Relaxed structures: amorphous Ge33Se50Te17

A learned potential made each cell by melting and quenching, and DFT then relaxed it at 0 K.

A cell of the glass, with its volume free (Ge33Se50Te17), relaxed in r2SCAN+rVV10:
100
Lattice="14.6711 0 0 0 14.6711 0 0 0 14.6711" pbc="T T T"
Se 8.15 12.685 0.137
Se 13.534 0.934 0.183
Se 11.803 4.46 0.184
Se 2.636 2.328 0.535
Ge 0.303 2.751 0.656
Se 5.871 10.475 1.229
Se 6.104 3.731 1.324
Se 5.352 0.054 1.422
Te 3.356 10.273 1.386
Te 12.485 12.204 1.517
Te 9.037 6.678 1.769
Te 9.361 1.298 1.918
Se 1.593 13.388 1.96
Ge 13.999 14.2 2.036
Ge 3.105 0.6 2.144
Se 12.907 7.353 2.206
Ge 12.715 4.974 2.336
Ge 6.807 1.725 2.355
Ge 6.916 5.501 2.748
Se 0.053 3.79 2.766
Se 4.986 6.759 2.911
Se 13.196 0.824 3.872
Se 1.738 6.855 3.855
Te 10.876 11.814 3.939
Se 11.344 4.198 4.099
Ge 9.774 5.987 4.149
Ge 14.264 7.83 4.103
Se 14.616 10.188 4.089
Se 5.854 12.683 4.277
Se 7.256 9.324 4.39
Se 3.085 1.083 4.475
Se 3.716 9.471 4.568
Se 6.828 1.801 4.717
Se 7.764 5.008 4.951
Ge 5.193 0.13 5.108
Ge 5.536 7.667 5.175
Ge 12.057 13.887 5.167
Se 10.599 7.843 5.445
Ge 12.536 10.549 5.842
Ge 4.501 11.386 5.755
Se 1.766 3.854 5.879
Ge 1.397 6.161 6.114
Ge 1.645 9.864 6.051
Se 2.365 12.248 6.182
Te 10.173 0.683 6.305
Te 13.612 6.917 6.446
Ge 7.624 9.834 6.635
Se 13.452 12.76 6.642
Te 9.613 11.424 6.901
Te 13.166 2.594 7.439
Se 3.093 7.04 7.535
Se 5.524 14.482 7.453
Se 5.045 3.577 7.697
Ge 9.921 7.389 7.721
Se 5.643 10.669 7.711
Se 2.01 0.844 7.847
Ge 0.982 2.986 7.927
Se 10.65 5.107 7.97
Se 7.643 7.817 8.001
Ge 4.202 1.488 8.463
Te 10.771 14.248 8.744
Ge 3.648 5.148 8.834
Se 11.177 8.96 9.03
Ge 12.667 1.246 9.623
Ge 14.653 14.216 9.663
Se 1.795 4.106 9.889
Se 2.75 12.408 9.852
Se 1.514 9.001 10.022
Se 13.702 6.009 10.09
Se 7.801 3.632 10.209
Ge 10.055 4.397 10.175
Se 13.54 11.956 10.195
Ge 8.674 0.36 10.617
Te 5.254 6.153 10.58
Te 7.472 12.613 10.632
Ge 11.862 7.415 10.692
Se 4.614 1.15 10.77
Ge 0.936 11.173 10.851
Se 11.564 2.835 11.174
Ge 0.17 7.626 11.435
Ge 2.951 14.193 11.424
Se 10.067 6.213 11.697
Se 0.835 0.416 11.827
Se 4.575 9.935 12.156
Ge 3.886 7.493 12.299
Te 10.873 14.496 12.345
Se 12.946 8.683 12.4
Se 11.011 11.958 12.463
Ge 8.663 11.707 12.689
Te 7.486 3.606 12.759
Te 8.47 9.141 12.96
Se 7.141 1.103 13.083
Se 0.842 11.151 13.227
Te 1.651 6.64 13.349
Se 4.125 13.411 13.365
Te 14.001 4.435 13.558
Ge 3.131 11.292 13.694
Ge 6.119 9.167 13.95
Se 5.412 6.938 14.109
Ge 8.986 0.156 14.302

A cell of the glass, with its volume free (Ge33Se50Te17), relaxed in r2SCAN+rVV10:
100
Lattice="14.6046 0 0 0 14.6046 0 0 0 14.6046" pbc="T T T"
Ge 6.587 3.068 -0.001
Se 8.616 1.892 0.253
Ge 14.386 5.908 0.358
Ge 12.851 4.011 0.911
Se 10.88 9.033 0.889
Se 10.79 5.224 1.071
Te 5.254 9.921 1.143
Te 13.05 11.819 1.225
Se 0.948 1.081 1.275
Ge 7.572 12.181 1.499
Se 9.91 13.726 1.646
Se 7.824 6.829 1.948
Ge 8.243 0.693 2.284
Ge 3.973 2.22 2.315
Se 5.901 3.963 2.265
Se 14.216 7.227 2.338
Ge 14.381 13.855 2.322
Se 6.253 14.123 2.569
Ge 9.74 8.028 2.716
Te 2.407 4.462 2.815
Se 1.79 12.706 2.876
Ge 6.684 8.664 2.982
Se 12.917 3.495 3.22
Ge 11.14 12.464 3.449
Ge 12.93 5.82 3.768
Se 8.604 9.811 3.83
Se 2.161 9.073 4.134
Se 8.763 1.922 4.248
Se 13.387 10.353 4.241
Te 12.827 14.529 4.202
Ge 6.838 3.311 4.382
Se 10.958 6.966 4.471
Ge 1.036 11.114 4.46
Te 5.078 11.69 4.504
Se 5.43 7.688 4.773
Ge 2.949 3.792 5.196
Se 7.699 5.257 5.433
Se 4.91 2.357 5.493
Ge 4.055 9.5 5.474
Se 1.187 2.215 5.656
Se 14.125 5.875 5.846
Se 8.819 13.036 5.766
Ge 6.694 12.123 6.469
Se 1.383 12.308 6.47
Se 11.038 3.504 6.552
Se 2.912 5.758 6.582
Ge 12.804 10.372 6.564
Se 10.608 9.524 6.666
Ge 8.9 4.366 7.293
Se 12.316 12.607 7.279
Ge 10.066 11.737 7.363
Ge 12.68 4.976 7.52
Se 3.578 9.299 7.822
Se 7.112 10.182 7.77
Te 5.399 13.963 7.792
Se 14.269 9.049 7.862
Ge 0.967 2.217 7.985
Se 7.465 2.603 7.982
Ge 1.53 10.521 8.007
Te 4.954 5.493 8.067
Te 9.133 6.691 8.393
Se 14.52 0.219 8.543
Te 10.855 0.773 8.482
Te 3.376 2.271 9.115
Se 14.192 3.904 9.075
Ge 8.449 11.569 9.238
Te 11.648 6.49 9.405
Ge 8.822 1.883 9.788
Ge 6.783 13.293 9.852
Se 1.449 11.758 10.049
Ge 13.018 1.273 10.2
Te 11.563 13.269 10.285
Te 3.845 5.204 10.56
Se 10.086 3.583 10.671
Se 0.805 7.971 10.662
Se 5.323 11.83 11.037
Te 2.745 0.683 11.203
Se 8.928 10.421 11.246
Se 7.636 0.444 11.256
Ge 0.503 10.157 11.542
Te 4.727 7.634 11.605
Se 12.77 10.559 12.025
Se 1.206 2.519 12.258
Se 9.59 6.951 12.386
Ge 2.346 7.897 12.523
Ge 7.053 11.249 12.595
Se 0.033 13.727 12.636
Se 10.722 13.715 12.74
Ge 9.362 4.468 12.965
Se 6.902 4.702 12.999
Se 13.236 6.935 13.171
Ge 12.703 12.577 13.351
Se 1.796 10 13.533
Ge 14.512 1.218 13.76
Se 6.864 9.234 13.863
Se 7.051 13.158 13.905
Se 12.364 2.205 14.002
Te 2.236 5.809 14.082
Te 4.257 2.173 14.208
Ge 11.1 7.051 14.16

A cell of the glass, with its volume free (Ge33Se50Te17), relaxed in r2SCAN+rVV10:
100
Lattice="14.558 0 0 0 14.558 0 0 0 14.558" pbc="T T T"
Se 7.344 7.862 0.194
Ge 2.651 11.877 0.296
Se 6.533 3.295 0.407
Ge 11.347 9.982 0.36
Ge 8.896 3.105 0.557
Se 5.949 13.95 0.583
Ge 0.96 4.222 0.813
Se 11.4 7.706 1.108
Te 0.108 1.76 1.235
Ge 3.787 8.397 1.193
Te 4.854 10.79 1.321
Ge 14.242 9.842 1.38
Se 0.753 11.981 1.814
Se 4.742 6.399 2.097
Se 1.616 8.439 2.192
Se 4.041 2.723 2.335
Se 11.622 11.133 2.408
Ge 5.031 0.577 2.451
Ge 9.366 7.001 2.48
Se 9.431 3.026 2.879
Ge 2.074 1.525 3.008
Te 11.093 4.943 2.987
Se 0.846 5.138 2.954
Ge 12.591 8.931 3.197
Se 3.133 13.948 3.255
Se 8.409 11.833 3.434
Ge 13.904 3.289 3.795
Ge 2.095 10.452 3.87
Se 6.741 0.838 4.049
Ge 5.862 9.964 4.437
Ge 4.768 6.656 4.47
Se 10.172 8.145 4.613
Se 7.131 6.495 4.736
Ge 7.003 13.182 4.844
Se 11.802 0.478 4.957
Se 1.24 2.161 5.097
Ge 9.246 10.258 5.062
Se 3.886 8.689 5.306
Se 0.168 9.801 5.335
Se 5 12.07 5.367
Se 3.734 4.81 5.559
Te 13.142 5.577 5.716
Se 11.157 11.271 5.994
Ge 10.575 13.534 6.386
Te 0.974 13.709 6.397
Ge 13.29 0.392 6.837
Se 7.505 9.805 6.768
Ge 7.409 7.384 6.901
Te 8.13 13.967 7.04
Se 10.239 2.906 7.119
Se 6.813 3.445 7.224
Te 0.82 6.131 7.24
Ge 0.464 11.272 7.244
Ge 4.991 4.922 7.61
Ge 12.3 3.949 7.66
Se 12.118 8.675 7.652
Se 14.027 2.339 7.963
Se 9.332 6.573 8.022
Te 2.858 10.62 8.169
Se 5.53 7.111 8.338
Ge 8.732 4.294 8.355
Se 11.864 13.809 8.356
Se 4.709 14.429 8.659
Ge 13.633 7.245 8.795
Ge 13.242 10.367 8.945
Te 3.54 3.793 9.441
Ge 3.27 12.727 9.617
Te 9.134 11.53 9.712
Te 12.341 5.272 9.919
Se 1.085 13.585 10.224
Se 14.518 8.804 10.344
Te 2.543 6.173 10.488
Se 9.06 3.549 10.6
Ge 6.005 13.964 10.636
Se 8.397 13.825 10.726
Te 11.568 11.059 10.949
Te 0.664 2.426 11.433
Se 4.741 12.112 11.39
Te 10.221 7.548 11.579
Se 6.676 9.393 11.563
Te 12.248 0.009 11.697
Se 5.728 1.475 11.782
Se 6.321 5.52 11.873
Ge 8.707 5.426 12.03
Ge 1.498 4.672 12.409
Te 12.673 2.595 12.516
Ge 1.095 13.037 12.545
Ge 5.845 7.61 12.912
Se 1.891 10.779 12.855
Ge 8.542 8.955 12.969
Se 3.53 7.76 13.462
Se 13.505 13.376 13.538
Se 13.378 9.778 13.663
Se 14.334 5.593 13.774
Se 9.49 10.974 13.79
Se 9.182 1.074 13.873
Ge 6.808 1.215 13.872
Se 2.75 14.072 13.927
Se 9.936 4.956 14.063
Se 3.021 4.098 14.154

A cell of the glass, with its volume free (Ge33Se50Te17), relaxed in r2SCAN+rVV10:
100
Lattice="14.8395 0 0 0 14.8395 0 0 0 14.8395" pbc="T T T"
Ge 9.513 11.088 0.109
Ge 8.761 14.05 0.088
Se 6.773 0.457 0.249
Se 3.314 11.933 0.348
Se 2.413 3.144 0.436
Se 8.141 9.184 0.443
Se 4.74 8.643 0.72
Ge 4.003 6.41 0.753
Ge 2.611 9.727 0.893
Se 5.905 5.012 1.168
Ge 1.157 1.371 1.381
Se 12.946 7.703 1.82
Ge 12.557 10.063 1.833
Se 9.081 12.574 1.923
Se 14.318 11.677 1.96
Te 8.895 6.581 2.387
Se 14.047 2.133 2.531
Se 2.317 14.49 2.523
Te 2.249 6.062 2.634
Te 9.075 1.98 2.892
Se 11.929 4.482 3.136
Ge 11.104 7.73 3.319
Ge 2.407 9.608 3.344
Se 10.865 10.12 3.506
Ge 9.562 4.413 3.647
Se 5.582 1.266 4.162
Ge 3.618 7.7 4.179
Ge 0.242 11.383 4.229
Ge 3.234 0.816 4.424
Se 2.557 3.063 4.424
Se 2.604 11.747 4.356
Se 5.917 7.145 4.468
Se 0.336 9.035 4.489
Ge 0.215 2.77 4.551
Te 5.702 3.822 4.572
Se 6.401 10.609 5.104
Te 6.248 13.129 5.125
Se 10.069 13.75 5.14
Ge 9.668 1.288 5.332
Ge 12.479 5.096 5.327
Se 0.027 5.089 5.415
Se 13.687 12.887 5.357
Se 11.629 7.268 5.63
Te 8.881 4.465 6.192
Se 2.491 14.438 6.362
Se 14.182 1.725 6.459
Se 2.985 7.871 6.463
Te 11.363 3.146 6.737
Ge 5.151 6.976 6.769
Ge 8.344 13.663 6.771
Ge 4.546 13.562 7.225
Te 7.841 1.363 7.328
Te 4.89 4.51 7.468
Se 12.524 10.073 7.494
Ge 6.332 10.465 7.491
Ge 0.711 3.51 7.636
Ge 13.5 12.233 7.648
Se 6.658 8.224 8.173
Se 4.229 11.395 8.159
Se 11.952 14.011 8.155
Te 8.441 11.691 8.438
Se 0.584 7.979 8.697
Te 5.478 0.412 8.889
Se 13.716 4.018 9.171
Ge 13.264 8.705 9.309
Te 0.713 12.194 9.261
Se 11.567 7.034 9.486
Te 4.001 6.101 9.917
Se 0.46 14.644 9.915
Ge 12.941 14.568 10.251
Ge 1.538 6.638 10.457
Ge 0.349 4.532 10.956
Se 12.211 1.796 11.155
Te 8.452 0.491 11.31
Se 1.936 2.756 11.31
Ge 11.139 8.231 11.478
Te 4.087 9.412 11.532
Se 9.107 9.487 11.49
Se 13.088 9.601 11.499
Te 3.229 13.761 11.479
Se 11.993 13.089 11.835
Se 5.626 12.859 12.073
Ge 10.839 0.271 12.368
Se 6.791 6.779 12.522
Ge 2.283 7.809 12.507
Se 5.607 3.134 12.56
Ge 3.785 11.612 12.868
Se 14.153 4.468 13.107
Se 8.747 12.441 13.152
Ge 7.467 1.854 13.282
Ge 8.667 7.993 13.288
Se 3.252 5.79 13.436
Se 10.746 6.843 13.357
Ge 0.924 2.736 13.456
Ge 6.798 4.789 13.801
Se 8.853 3.622 14.119
Se 0.078 0.637 14.215
Te 0.684 8.968 14.175
Se 11.805 10.76 14.518
Se 10.686 0.644 14.7

A cell of the glass, with its volume free (Ge33Se50Te17), relaxed in r2SCAN+rVV10:
100
Lattice="14.6719 0 0 0 14.6719 0 0 0 14.6719" pbc="T T T"
Ge 10.19 14.397 0.363
Ge 12.471 9.223 0.472
Te 4.007 13.871 0.597
Se 7.464 4.987 0.731
Se 7.3 11.421 0.995
Ge 6.528 13.661 1.158
Se 10.796 2.004 1.296
Te 4.994 8.079 1.406
Se 1.655 10.639 1.632
Te 10.253 9.905 1.652
Se 13.845 0.092 1.765
Ge 3.296 3.93 1.815
Se 10.707 6.241 1.795
Se 14.05 8.01 1.832
Se 1.835 2.041 1.955
Ge 7.323 2.383 2.093
Ge 3.613 11.876 2.207
Te 10.816 12.535 2.247
Ge 5.602 10.396 2.319
Ge 8.65 5.487 2.743
Se 1.908 5.574 2.882
Ge 12.463 1.486 2.994
Te 5.268 3.669 3.496
Se 13.212 3.707 3.542
Ge 0.888 3.526 3.574
Te 7.089 14.599 3.553
Se 8.895 3.394 3.864
Se 7.474 7.055 4.036
Ge 4.619 0.935 4.155
Se 3.303 12.717 4.449
Se 6.379 10.308 4.523
Se 11.087 0.515 4.663
Se 12.629 11.603 5.036
Se 0.266 0.046 5.318
Se 2.48 9.333 5.327
Se 10.757 8.707 5.355
Ge 4.319 10.818 5.564
Se 1.951 3.27 5.712
Ge 12.743 13.876 5.758
Ge 8.939 7.292 5.947
Te 8.951 12.711 6.144
Ge 7.845 4.11 6.169
Ge 10.729 10.884 6.376
Se 9.999 5.286 6.537
Te 5.555 1.565 6.745
Se 8.112 1.704 6.74
Ge 0.463 1.84 6.899
Se 4.057 6.186 7.044
Se 13.113 3.074 7.088
Ge 2.588 8.032 7.304
Se 7.482 8.324 7.52
Se 0.293 7.395 7.568
Se 5.313 10.959 7.676
Se 0.264 11.391 7.827
Se 12.225 14.207 8.017
Ge 5.907 6.715 8.43
Se 1.84 1.13 8.742
Se 11.246 10.418 8.666
Ge 8.156 12.419 8.731
Ge 12.92 12.097 8.834
Te 6.713 4.293 9.032
Ge 0.406 9.322 8.986
Ge 3.999 12.549 9.034
Te 6.103 14.297 8.999
Se 2.767 9.286 9.333
Ge 12.547 3.336 9.366
Se 10.221 3.049 9.653
Se 9.432 6.958 9.98
Se 12.794 5.583 10.085
Se 9.587 13.812 10.244
Ge 1.098 2.333 10.68
Te 5.32 7.832 10.686
Ge 10.586 5.104 10.833
Se 1.895 4.575 10.909
Se 13.711 8.937 10.89
Se 13.477 1.885 10.95
Se 13.407 12.88 10.988
Te 7.562 10.503 11.195
Te 5.371 12.206 11.427
Ge 7.587 6.792 11.492
Se 6.995 4.49 11.616
Te 9.741 11.985 12.009
Ge 14.157 10.941 12.097
Se 1.788 11.452 12.341
Se 1.818 1.535 12.817
Se 10.503 4.274 13.079
Ge 1.878 3.914 13.209
Se 11.599 14.622 13.182
Se 12.313 7.561 13.442
Se 1.722 7.689 13.428
Te 8.527 8.165 13.517
Te 4.815 9.56 13.751
Te 7.831 0.264 14.008
Ge 2.289 9.918 14.099
Se 13.12 11.305 14.208
Se 3.946 4.475 14.267
Se 14.508 4.516 14.325
Ge 9.485 5.923 14.433
Ge 14.42 6.903 14.425
Ge 12.974 1.572 14.477

A cell of the glass, with its volume free (Ge33Se50Te17), relaxed in r2SCAN+rVV10:
100
Lattice="14.4884 0 0 0 14.4884 0 0 0 14.4884" pbc="T T T"
Ge 5.083 13.577 0.109
Se 4.275 11.363 0.316
Ge 0.336 1.924 0.36
Se 8.923 2.567 0.614
Se 10.82 5.413 0.641
Se 4.882 3.034 0.802
Se 7.333 13.473 0.794
Ge 6.93 6.164 0.961
Se 13.452 8.266 1.019
Ge 11.203 7.647 1.305
Te 0.857 11.958 1.418
Se 6.108 8.32 1.484
Te 10.937 11.553 1.529
Se 3.747 0.368 1.674
Te 13.838 14.303 1.652
Ge 6.971 2.872 1.949
Se 1.084 3.476 2.036
Ge 13.261 10.485 1.995
Se 11.846 2.389 2.874
Se 7.435 4.991 2.93
Se 9.978 7.924 3.298
Se 3.501 9.789 3.336
Ge 4.839 7.82 3.42
Te 3.355 5.701 3.505
Ge 4.941 0.298 3.736
Ge 13.838 3.435 3.655
Ge 10.67 10.183 3.711
Se 7.031 1.386 3.794
Se 13.456 5.709 4.23
Se 12.968 9.965 4.334
Se 5.303 12.635 4.64
Se 12.689 13.264 4.648
Ge 12.18 1.076 4.869
Se 3.264 1.088 5.233
Se 6.429 7.74 5.189
Ge 2.634 10.002 5.537
Te 9.078 11.147 5.462
Se 14.239 2.081 5.573
Se 1.468 12.059 5.617
Se 1.046 8.288 5.841
Ge 2.649 6.537 5.871
Ge 3.46 13.322 6.01
Ge 10.875 12.946 6.18
Se 5.905 4.054 6.265
Te 10.148 0.966 6.433
Ge 13.63 5.449 6.59
Se 9.173 6.372 6.916
Ge 4.742 7.631 6.869
Se 1.455 4.835 7.052
Se 6.585 0.294 7.348
Se 4.221 9.924 7.292
Se 12.163 3.831 7.558
Se 12.663 7.373 7.642
Ge 7.249 5.29 7.788
Ge 5.972 2.443 8.054
Se 11.898 12.066 8.151
Ge 11.002 5.804 8.362
Te 4.05 13.212 8.558
Se 8.018 11.603 8.7
Se 5.873 6.958 8.838
Te 0.489 0.086 9.023
Te 3.713 2.158 9.347
Se 7.706 3.546 9.321
Te 0.294 10.091 9.484
Ge 10.062 12.571 9.55
Ge 1.734 12.348 9.634
Se 9.376 0.317 9.731
Te 1.713 7.757 9.689
Ge 7.077 13.876 9.737
Se 10.194 8.995 9.993
Te 0.036 3.947 10.253
Ge 7.809 9.731 10.488
Te 3.912 4.634 10.671
Ge 10.735 5.583 10.87
Te 12.971 14.462 10.948
Te 4.678 9.996 11.036
Se 10.663 3.24 11.305
Ge 12.904 2.487 11.613
Se 8.507 5.974 11.738
Se 12.503 6.816 11.963
Ge 10.278 12.045 11.956
Se 1.97 12.926 11.982
Te 6.637 1.593 12.117
Ge 1.84 4.025 12.122
Ge 11.218 8.794 12.068
Ge 2.328 7.599 12.249
Se 4.736 7.868 12.422
Se 4.837 14.278 12.35
Se 8.138 11.224 12.461
Se 12.302 10.823 12.565
Ge 3.045 11.002 12.789
Se 2.125 1.921 13.273
Te 10.716 14.213 13.381
Se 1.397 9.424 13.466
Se 1.572 5.826 13.656
Ge 8.312 0.628 13.857
Se 12.924 2.992 13.933
Se 5.588 4.898 13.964
Ge 8.955 6.41 14.021
Se 9.727 8.738 14.131
